Relaxed crystal structures

CsAgFeF6 (C2/c), relaxed in r2SCAN:
{"group": "C2/c", "cell": {"a": 10.544, "b": 10.538, "c": 7.738, "beta": 134.35}, "sites": [["Cs", "4e", 0, 0.6477, 0.25], ["Ag", "4d", 0.25, 0.25, 0.5], ["Fe", "4a", 0, 0, 0], ["F", "4e", 0, 0.9813, 0.25], ["F", "4e", 0, 0.3353, 0.25], ["F", "8f", 0.8308, 0.1377, 0.857], ["F", "8f", 0.1881, 0.1173, 0.1888]]}

CsAgCuF5 (C2/c), relaxed in r2SCAN:
{"group": "C2/c", "cell": {"a": 10.9, "b": 10.734, "c": 7.392, "beta": 142.56}, "sites": [["Cs", "4e", 0, 0.6429, 0.25], ["Ag", "4d", 0.25, 0.25, 0.5], ["Cu", "4a", 0, 0, 0], ["F", "4e", 0, 0.9452, 0.25], ["F", "8f", 0.8814, 0.1615, 0.9218], ["F", "8f", 0.257, 0.0748, 0.3353]]}

CsAgZnF5 (C2/c), relaxed in r2SCAN:
{"group": "C2/c", "cell": {"a": 10.921, "b": 10.717, "c": 7.409, "beta": 142.23}, "sites": [["Cs", "4e", 0, 0.6418, 0.25], ["Ag", "4d", 0.25, 0.25, 0.5], ["Zn", "4a", 0, 0, 0], ["F", "4e", 0, 0.9342, 0.25], ["F", "8f", 0.8709, 0.1642, 0.9158], ["F", "8f", 0.2709, 0.0865, 0.3694]]}

CsAg2F5 (C2/c), relaxed in r2SCAN:
{"group": "C2/c", "cell": {"a": 10.799, "b": 11.557, "c": 7.834, "beta": 142.67}, "sites": [["Cs", "4e", 0, 0.6132, 0.25], ["Ag", "4d", 0.25, 0.25, 0.5], ["Ag", "4a", 0, 0, 0], ["F", "4e", 0, 0.9304, 0.25], ["F", "8f", 0.8284, 0.1433, 0.8857], ["F", "8f", 0.3118, 0.1125, 0.4126]]}

Cs2AgHgF6 (P42/mnm), relaxed in r2SCAN:
{"group": "P4_2/mnm", "cell": {"a": 6.467, "c": 9.051}, "sites": [["Cs", "4d", 0, 0.5, 0.25], ["Ag", "2a", 0, 0, 0], ["Hg", "2b", 0, 0, 0.5], ["F", "4e", 0, 0, 0.233], ["F", "4f", 0.2718, 0.2718, 0], ["F", "4g", 0.2316, 0.7684, 0]]}

Cs2AgZnF6 (P42/mnm), relaxed in r2SCAN:
{"group": "P4_2/mnm", "cell": {"a": 6.246, "c": 8.514}, "sites": [["Cs", "4d", 0, 0.5, 0.25], ["Ag", "2a", 0, 0, 0], ["Zn", "2b", 0, 0, 0.5], ["F", "4e", 0, 0, 0.2517], ["F", "4f", 0.2863, 0.2863, 0], ["F", "4g", 0.2453, 0.7547, 0]]}

Cs2AgMnCl5 (Pmn21), relaxed in r2SCAN:
{"group": "Pmn2_1", "cell": {"a": 10.179, "b": 7.496, "c": 7.545}, "sites": [["Cs", "4b", 0.2459, 0.7286, 0], ["Ag", "2a", 0, 0.7492, 0.493], ["Mn", "2a", 0, 0.257, 0.0346], ["Cl", "4b", 0.2563, 0.2224, 1.0217], ["Cl", "2a", 0, 0.4832, 0.2536], ["Cl", "2a", 0, 0.4307, 0.7696], ["Cl", "2a", 0, -0.0139, 0.1971]]}

CsAgCoF5 (C2/c), relaxed in r2SCAN:
{"group": "C2/c", "cell": {"a": 10.816, "b": 10.784, "c": 7.642, "beta": 143.27}, "sites": [["Cs", "4e", 0, 0.6448, 0.25], ["Ag", "4d", 0.25, 0.25, 0.5], ["Co", "4a", 0, 0, 0], ["F", "4e", 0, 0.9533, 0.25], ["F", "8f", 0.8896, 0.1656, 0.9221], ["F", "8f", 0.2627, 0.0652, 0.3217]]}

Cs2AgCuF6 (P42/mnm), relaxed in r2SCAN:
{"group": "P4_2/mnm", "cell": {"a": 6.312, "c": 8.335}, "sites": [["Cs", "4d", 0, 0.5, 0.25], ["Cu", "2a", 0, 0, 0], ["Ag", "2b", 0, 0, 0.5], ["F", "4e", 0, 0, 0.233], ["F", "4f", 0.209, 0.209, 0], ["F", "4g", 0.2634, 0.7366, 0]]}

Cs2AgMnF6 (P42/mnm), relaxed in r2SCAN:
{"group": "P4_2/mnm", "cell": {"a": 6.244, "c": 8.917}, "sites": [["Cs", "4d", 0, 0.5, 0.25], ["Mn", "2a", 0, 0, 0], ["Ag", "2b", 0, 0, 0.5], ["F", "4e", 0, 0, 0.21], ["F", "4f", 0.2114, 0.2114, 0], ["F", "4g", 0.2424, 0.7576, 0]]}

CsAgCuF6 (C2/c), relaxed in r2SCAN:
{"group": "C2/c", "cell": {"a": 10.389, "b": 10.378, "c": 7.512, "beta": 133.41}, "sites": [["Cs", "4e", 0, 0.6512, 0.25], ["Ag", "4d", 0.25, 0.25, 0.5], ["Cu", "4a", 0, 0, 0], ["F", "4e", 0, 0.9824, 0.25], ["F", "4e", 0, 0.3343, 0.25], ["F", "8f", 0.827, 0.1329, 0.8516], ["F", "8f", 0.1792, 0.1229, 0.1796]]}

CsAgAlF6 (C2/c), relaxed in r2SCAN:
{"group": "C2/c", "cell": {"a": 10.23, "b": 10.237, "c": 7.292, "beta": 132.77}, "sites": [["Cs", "4e", 0, 0.649, 0.25], ["Ag", "4d", 0.25, 0.25, 0.5], ["Al", "4a", 0, 0, 0], ["F", "4e", 0, 0.9987, 0.25], ["F", "4e", 0, 0.3355, 0.25], ["F", "8f", 0.8296, 0.1268, 0.8402], ["F", "8f", 0.1683, 0.1219, 0.1597]]}
